Relaxed structures from a DFT study of SiF3N(CH3)2 adsorbed on Co/Si-terminated CoSi(100)

They can include metastable forms and reference structures, such as a clean host or a free molecule. Learned potentials proposed many of the starting structures, and made any amorphous part.

A slab (C2Co48F3H6NSi49), relaxed in rev-vdW-DF2 with the first 48 atoms held:
109
Lattice="12.4992 0 0 -3.1248 9.3744 0 0 0 25" pbc="T T F"
Co 0 2.219 6
Co 6.25 2.219 6
Co 3.125 5.344 6
Co 9.374 5.344 6
Co 0 8.469 6
Co 6.25 8.469 6
Si 0.983 0 6.055
Si 7.232 0 6.055
Si 4.107 3.125 6.055
Si 10.357 3.125 6.055
Si 0.983 6.25 6.055
Si 7.232 6.25 6.055
Si 4.687 0.58 6.874
Si 10.937 0.58 6.874
Co 2.468 1.562 6.929
Co 8.718 1.562 6.929
Si 1.562 3.704 6.874
Si 7.812 3.704 6.874
Co -0.657 4.687 6.929
Co 5.593 4.687 6.929
Si -1.562 6.829 6.874
Si 4.687 6.829 6.874
Co 2.468 7.812 6.929
Co 8.718 7.812 6.929
Co 4.687 2.468 8.21
Co 10.937 2.468 8.21
Co 1.562 5.593 8.21
Co 7.812 5.593 8.21
Co -1.562 8.718 8.21
Co 4.687 8.718 8.21
Si 0.58 1.562 8.264
Si 6.829 1.562 8.264
Si 3.704 4.687 8.264
Si 9.954 4.687 8.264
Si 0.58 7.812 8.264
Si 6.829 7.812 8.264
Co 5.344 0 9.139
Co 11.594 0 9.139
Si 3.125 0.983 9.084
Si 9.374 0.983 9.084
Co 2.219 3.125 9.139
Co 8.469 3.125 9.139
Si 0 4.107 9.084
Si 6.25 4.107 9.084
Co -0.906 6.25 9.139
Co 5.344 6.25 9.139
Si 3.125 7.232 9.084
Si 9.374 7.232 9.084
Co 0.015 2.23 10.428
Co 6.262 2.214 10.427
Co 3.142 5.34 10.422
Co 9.392 5.343 10.428
Co 0.012 8.459 10.428
Co 6.261 8.466 10.425
Si 4.111 3.122 10.492
Si 10.36 3.132 10.496
Si 0.986 6.25 10.485
Si 7.234 6.246 10.488
Si -2.141 9.373 10.484
Si 4.108 9.373 10.493
Si 4.691 0.564 11.302
Si 10.941 0.574 11.302
Co 2.482 1.532 11.306
Co 8.734 1.537 11.314
Si 1.582 3.695 11.296
Si 7.82 3.692 11.303
Co 5.614 4.66 11.312
Si -1.543 6.814 11.337
Si 4.697 6.819 11.302
Co 2.486 7.783 11.307
Co 8.73 7.79 11.299
Co -0.651 4.696 11.351
Co 4.734 2.483 12.609
Co 10.98 2.485 12.608
Co 1.616 5.609 12.595
Co 7.864 5.615 12.605
Co -1.527 8.729 12.599
Co 4.731 8.739 12.611
Si 0.614 1.538 12.849
Si 6.853 1.537 12.845
Si 3.74 4.669 12.844
Si 9.986 4.666 12.845
Si 0.586 7.76 12.821
Si 6.856 7.8 12.839
Co 2.223 3.07 13.399
Co 8.46 3.073 13.41
Si 0.115 4.037 13.446
Co 5.343 6.197 13.407
Si 9.437 7.205 13.435
Co 2.195 9.309 13.408
Co 8.46 9.325 13.41
Si 3.217 0.941 13.462
Si 9.47 0.946 13.48
Si 6.349 4.072 13.477
Si 3.227 7.191 13.461
Co -0.908 6.144 13.617
H 1.348 6.941 15.705
H -0.514 8.509 15.687
N -0.7 6.397 15.767
H 1.072 5.197 15.915
H -2.171 7.944 15.986
F 11.255 3.719 16.232
F 9.25 5.387 16.156
C 0.718 6.194 16.208
C -1.115 7.762 16.224
Si -1.725 5.196 16.524
H 0.806 6.325 17.3
H -0.95 7.872 17.309
F -1.626 5.381 18.102

A slab (C2Co48F3H6NSi49), relaxed in rev-vdW-DF2 with the first 48 atoms held:
109
Lattice="12.4992 0 0 -3.1248 9.3744 0 0 0 25" pbc="T T F"
Co 0 2.219 6
Co 6.25 2.219 6
Co 3.125 5.344 6
Co 9.374 5.344 6
Co 0 8.469 6
Co 6.25 8.469 6
Si 0.983 0 6.055
Si 7.232 0 6.055
Si 4.107 3.125 6.055
Si 10.357 3.125 6.055
Si 0.983 6.25 6.055
Si 7.232 6.25 6.055
Si 4.687 0.58 6.874
Si 10.937 0.58 6.874
Co 2.468 1.562 6.929
Co 8.718 1.562 6.929
Si 1.562 3.704 6.874
Si 7.812 3.704 6.874
Co -0.657 4.687 6.929
Co 5.593 4.687 6.929
Si -1.562 6.829 6.874
Si 4.687 6.829 6.874
Co 2.468 7.812 6.929
Co 8.718 7.812 6.929
Co 4.687 2.468 8.21
Co 10.937 2.468 8.21
Co 1.562 5.593 8.21
Co 7.812 5.593 8.21
Co -1.562 8.718 8.21
Co 4.687 8.718 8.21
Si 0.58 1.562 8.264
Si 6.829 1.562 8.264
Si 3.704 4.687 8.264
Si 9.954 4.687 8.264
Si 0.58 7.812 8.264
Si 6.829 7.812 8.264
Co 5.344 0 9.139
Co 11.594 0 9.139
Si 3.125 0.983 9.084
Si 9.374 0.983 9.084
Co 2.219 3.125 9.139
Co 8.469 3.125 9.139
Si 0 4.107 9.084
Si 6.25 4.107 9.084
Co -0.906 6.25 9.139
Co 5.344 6.25 9.139
Si 3.125 7.232 9.084
Si 9.374 7.232 9.084
Co 0.017 2.215 10.422
Co 6.267 2.218 10.428
Co 3.136 5.342 10.425
Co 9.386 5.334 10.428
Co 0.012 8.464 10.427
Co 6.264 8.48 10.428
Si 7.235 0.007 10.496
Si 4.109 3.121 10.488
Si 10.361 3.125 10.485
Si 0.983 6.248 10.493
Si 7.233 6.248 10.484
Si -2.139 9.371 10.492
Si 4.695 0.568 11.303
Si 10.957 0.571 11.296
Co 2.489 1.536 11.312
Si 1.572 3.694 11.302
Si 7.832 3.689 11.337
Co -0.639 4.658 11.307
Co 5.605 4.665 11.298
Si -1.558 6.814 11.302
Si 4.692 6.823 11.302
Co 2.484 7.787 11.314
Co 8.732 7.782 11.306
Co 8.724 1.571 11.351
Co 4.739 2.49 12.605
Co 10.99 2.484 12.595
Co 1.607 5.615 12.611
Co 7.847 5.604 12.599
Co -1.516 8.733 12.609
Co 4.73 8.735 12.608
Si 0.615 1.544 12.844
Si 6.861 1.541 12.845
Si 9.96 4.635 12.82
Si 3.731 4.676 12.839
Si 0.604 7.787 12.845
Si 6.863 7.788 12.849
Si 9.49 0.913 13.446
Co 2.218 3.073 13.407
Si 6.311 4.08 13.434
Co -0.93 6.184 13.408
Co 5.336 6.201 13.41
Co 2.21 9.322 13.41
Co 8.473 9.32 13.399
Si 3.224 0.948 13.477
Si 0.102 4.067 13.461
Si 3.22 7.196 13.48
Si 9.466 7.19 13.462
Co 8.466 3.019 13.617
H 10.703 3.879 15.706
H 8.794 5.394 15.679
N 8.671 3.277 15.767
H 10.476 2.126 15.9
H 7.158 4.782 16.005
F 8.199 0.586 16.242
F 6.15 2.199 16.154
C 10.095 3.109 16.203
C 8.223 4.631 16.227
Si 7.677 2.051 16.526
H 10.182 3.233 17.296
H 8.401 4.747 17.309
F 7.767 2.245 18.104

A slab (C2Co48F3H6NSi49), relaxed in rev-vdW-DF2 with the first 48 atoms held:
109
Lattice="12.4992 0 0 -3.1248 9.3744 0 0 0 25" pbc="T T F"
Co 0 2.219 6
Co 6.25 2.219 6
Co 3.125 5.344 6
Co 9.374 5.344 6
Co 0 8.469 6
Co 6.25 8.469 6
Si 0.983 0 6.055
Si 7.232 0 6.055
Si 4.107 3.125 6.055
Si 10.357 3.125 6.055
Si 0.983 6.25 6.055
Si 7.232 6.25 6.055
Si 4.687 0.58 6.874
Si 10.937 0.58 6.874
Co 2.468 1.562 6.929
Co 8.718 1.562 6.929
Si 1.562 3.704 6.874
Si 7.812 3.704 6.874
Co -0.657 4.687 6.929
Co 5.593 4.687 6.929
Si -1.562 6.829 6.874
Si 4.687 6.829 6.874
Co 2.468 7.812 6.929
Co 8.718 7.812 6.929
Co 4.687 2.468 8.21
Co 10.937 2.468 8.21
Co 1.562 5.593 8.21
Co 7.812 5.593 8.21
Co -1.562 8.718 8.21
Co 4.687 8.718 8.21
Si 0.58 1.562 8.264
Si 6.829 1.562 8.264
Si 3.704 4.687 8.264
Si 9.954 4.687 8.264
Si 0.58 7.812 8.264
Si 6.829 7.812 8.264
Co 5.344 0 9.139
Co 11.594 0 9.139
Si 3.125 0.983 9.084
Si 9.374 0.983 9.084
Co 2.219 3.125 9.139
Co 8.469 3.125 9.139
Si 0 4.107 9.084
Si 6.25 4.107 9.084
Co -0.906 6.25 9.139
Co 5.344 6.25 9.139
Si 3.125 7.232 9.084
Si 9.374 7.232 9.084
Co 0.016 2.216 10.423
Co 6.267 2.218 10.43
Co 3.135 5.342 10.426
Co 9.386 5.333 10.429
Co 0.013 8.464 10.427
Co 6.264 8.479 10.429
Si 7.234 0.006 10.496
Si 4.108 3.12 10.489
Si 10.361 3.125 10.486
Si 0.983 6.249 10.493
Si 7.234 6.248 10.484
Si -2.138 9.372 10.493
Si 4.695 0.568 11.305
Si 10.958 0.572 11.292
Co 2.49 1.536 11.314
Co 8.725 1.571 11.347
Si 1.571 3.695 11.302
Si 7.834 3.689 11.335
Co -0.64 4.657 11.309
Co 5.603 4.667 11.294
Si -1.558 6.812 11.303
Si 4.691 6.825 11.302
Co 2.485 7.788 11.315
Co 8.733 7.78 11.306
Co 4.739 2.491 12.61
Co 10.989 2.485 12.601
Co 1.605 5.615 12.611
Co 7.849 5.601 12.6
Co -1.515 8.732 12.608
Co 4.728 8.737 12.613
Si 0.616 1.546 12.848
Si 6.858 1.539 12.84
Si 9.961 4.629 12.833
Si 3.729 4.679 12.837
Si 0.604 7.787 12.845
Si 6.864 7.786 12.848
Si 9.487 0.904 13.432
Co 2.218 3.075 13.407
Si 6.306 4.087 13.42
Co -0.929 6.183 13.408
Co 5.333 6.205 13.41
Co 2.209 9.324 13.414
Co 8.476 9.317 13.39
Si 3.223 0.948 13.48
Si 0.101 4.068 13.466
Si 3.218 7.197 13.483
Si 9.468 7.188 13.461
Co 8.465 3.004 13.621
H 7.765 5.237 15.678
N 8.401 3.212 15.786
H 6.281 3.31 15.926
H 9.523 5.032 15.852
H 6.945 1.658 16.006
F 11.128 2.752 16.064
C 8.546 4.651 16.183
C 7.101 2.696 16.328
F 9.483 0.742 16.404
Si 9.694 2.304 16.546
H 8.448 4.767 17.275
H 7.077 2.762 17.43
F 9.653 2.594 18.111

A slab (C2Co48F3H6NSi49), relaxed in rev-vdW-DF2 with the first 48 atoms held:
109
Lattice="12.4992 0 0 -3.1248 9.3744 0 0 0 25" pbc="T T F"
Co 0 2.219 6
Co 6.25 2.219 6
Co 3.125 5.344 6
Co 9.374 5.344 6
Co 0 8.469 6
Co 6.25 8.469 6
Si 0.983 0 6.055
Si 7.232 0 6.055
Si 4.107 3.125 6.055
Si 10.357 3.125 6.055
Si 0.983 6.25 6.055
Si 7.232 6.25 6.055
Si 4.687 0.58 6.874
Si 10.937 0.58 6.874
Co 2.468 1.562 6.929
Co 8.718 1.562 6.929
Si 1.562 3.704 6.874
Si 7.812 3.704 6.874
Co -0.657 4.687 6.929
Co 5.593 4.687 6.929
Si -1.562 6.829 6.874
Si 4.687 6.829 6.874
Co 2.468 7.812 6.929
Co 8.718 7.812 6.929
Co 4.687 2.468 8.21
Co 10.937 2.468 8.21
Co 1.562 5.593 8.21
Co 7.812 5.593 8.21
Co -1.562 8.718 8.21
Co 4.687 8.718 8.21
Si 0.58 1.562 8.264
Si 6.829 1.562 8.264
Si 3.704 4.687 8.264
Si 9.954 4.687 8.264
Si 0.58 7.812 8.264
Si 6.829 7.812 8.264
Co 5.344 0 9.139
Co 11.594 0 9.139
Si 3.125 0.983 9.084
Si 9.374 0.983 9.084
Co 2.219 3.125 9.139
Co 8.469 3.125 9.139
Si 0 4.107 9.084
Si 6.25 4.107 9.084
Co -0.906 6.25 9.139
Co 5.344 6.25 9.139
Si 3.125 7.232 9.084
Si 9.374 7.232 9.084
Co 0.012 2.216 10.427
Co 6.262 2.219 10.426
Co 3.139 5.341 10.428
Co 9.389 5.34 10.425
Co 0.011 8.466 10.426
Co 6.262 8.464 10.426
Si 4.109 3.124 10.493
Si 10.358 3.123 10.494
Si 0.983 6.247 10.489
Si 7.236 6.247 10.491
Si -2.142 9.373 10.493
Si 4.108 9.373 10.491
Si 4.692 0.574 11.303
Si 10.943 0.569 11.305
Co 2.483 1.539 11.312
Co 8.734 1.533 11.313
Si 1.568 3.694 11.307
Si 7.824 3.694 11.302
Co -0.638 4.661 11.314
Co 5.612 4.664 11.319
Si -1.556 6.82 11.305
Si 4.7 6.818 11.305
Co 2.482 7.789 11.304
Co 8.736 7.785 11.312
Co 4.734 2.49 12.612
Co 10.983 2.487 12.612
Co 1.608 5.618 12.608
Co 7.864 5.613 12.608
Co -1.518 8.741 12.612
Co 4.729 8.733 12.61
Si 0.608 1.544 12.842
Si 6.862 1.541 12.841
Si 3.731 4.665 12.831
Si 9.987 4.669 12.845
Si 0.606 7.798 12.829
Si 6.856 7.791 12.832
Co 2.209 3.075 13.418
Co 8.468 3.071 13.406
Co -0.91 6.201 13.41
Co 5.34 6.189 13.421
Co 2.212 9.324 13.407
Co 8.46 9.319 13.409
Si 9.469 0.943 13.478
Si 3.219 0.95 13.475
Si 0.096 4.075 13.48
Si 6.358 4.059 13.467
Si 3.209 7.186 13.451
Si 9.474 7.196 13.48
H 2.51 9.176 15.654
H 0.821 7.371 15.825
F 5.419 6.5 16.046
H 4.148 8.898 16.303
F 3.624 4.659 16.448
N 2.841 7.23 16.409
H 1.291 5.788 16.488
C 3.086 8.67 16.466
C 1.431 6.872 16.598
Si 4.068 6.135 16.814
H 2.756 9.105 17.426
H 1.064 7.189 17.59
F 4.47 6.12 18.353

A slab (C2Co48F3H6NSi49), relaxed in rev-vdW-DF2 with the first 48 atoms held:
109
Lattice="12.4992 0 0 -3.1248 9.3744 0 0 0 25" pbc="T T F"
Co 0 2.219 6
Co 6.25 2.219 6
Co 3.125 5.344 6
Co 9.374 5.344 6
Co 0 8.469 6
Co 6.25 8.469 6
Si 0.983 0 6.055
Si 7.232 0 6.055
Si 4.107 3.125 6.055
Si 10.357 3.125 6.055
Si 0.983 6.25 6.055
Si 7.232 6.25 6.055
Si 4.687 0.58 6.874
Si 10.937 0.58 6.874
Co 2.468 1.562 6.929
Co 8.718 1.562 6.929
Si 1.562 3.704 6.874
Si 7.812 3.704 6.874
Co -0.657 4.687 6.929
Co 5.593 4.687 6.929
Si -1.562 6.829 6.874
Si 4.687 6.829 6.874
Co 2.468 7.812 6.929
Co 8.718 7.812 6.929
Co 4.687 2.468 8.21
Co 10.937 2.468 8.21
Co 1.562 5.593 8.21
Co 7.812 5.593 8.21
Co -1.562 8.718 8.21
Co 4.687 8.718 8.21
Si 0.58 1.562 8.264
Si 6.829 1.562 8.264
Si 3.704 4.687 8.264
Si 9.954 4.687 8.264
Si 0.58 7.812 8.264
Si 6.829 7.812 8.264
Co 5.344 0 9.139
Co 11.594 0 9.139
Si 3.125 0.983 9.084
Si 9.374 0.983 9.084
Co 2.219 3.125 9.139
Co 8.469 3.125 9.139
Si 0 4.107 9.084
Si 6.25 4.107 9.084
Co -0.906 6.25 9.139
Co 5.344 6.25 9.139
Si 3.125 7.232 9.084
Si 9.374 7.232 9.084
Co 0.015 2.219 10.425
Co 6.263 2.216 10.428
Co 3.139 5.34 10.424
Co 9.388 5.34 10.428
Co 0.012 8.463 10.427
Co 6.261 8.471 10.426
Si 7.233 0.001 10.496
Si 4.11 3.121 10.492
Si 10.36 3.124 10.49
Si 0.986 6.247 10.489
Si 7.232 6.248 10.488
Si -2.141 9.372 10.49
Si 4.695 0.567 11.304
Si 10.946 0.573 11.302
Co 2.486 1.533 11.312
Co 8.731 1.545 11.325
Si 1.577 3.694 11.299
Si 7.82 3.694 11.311
Co -0.639 4.669 11.317
Co 5.609 4.662 11.309
Si -1.553 6.817 11.315
Si 4.693 6.821 11.303
Co 2.486 7.784 11.311
Co 8.73 7.789 11.304
Co 4.735 2.486 12.611
Co 10.986 2.489 12.605
Co 1.612 5.612 12.607
Co 7.854 5.616 12.605
Co -1.52 8.736 12.61
Co 4.731 8.736 12.614
Si 0.612 1.54 12.843
Si 3.735 4.67 12.841
Si 9.975 4.665 12.813
Si 0.601 7.782 12.828
Si 6.858 7.795 12.841
Si 6.857 1.54 12.85
Co 2.221 3.069 13.402
Co 8.466 3.07 13.445
Co -0.923 6.179 13.448
Co 5.338 6.198 13.409
Co 2.207 9.316 13.41
Co 8.461 9.328 13.41
Si 3.221 0.94 13.475
Si 9.476 0.937 13.47
Si 0.108 4.051 13.452
Si 6.336 4.075 13.465
Si 3.221 7.191 13.477
Si 9.45 7.206 13.454
H 8.741 3.469 15.343
H 7.964 5.823 15.918
F -0.721 6.433 15.911
H 10.134 2.807 16.273
C 9.272 3.479 16.346
N 9.666 4.824 16.688
F -0.264 4.084 16.863
Si -1.248 5.323 16.946
C 8.55 5.759 16.85
H 8.541 3.076 17.069
H 8.916 6.766 17.093
H 7.883 5.427 17.665
F -1.07 6.04 18.352
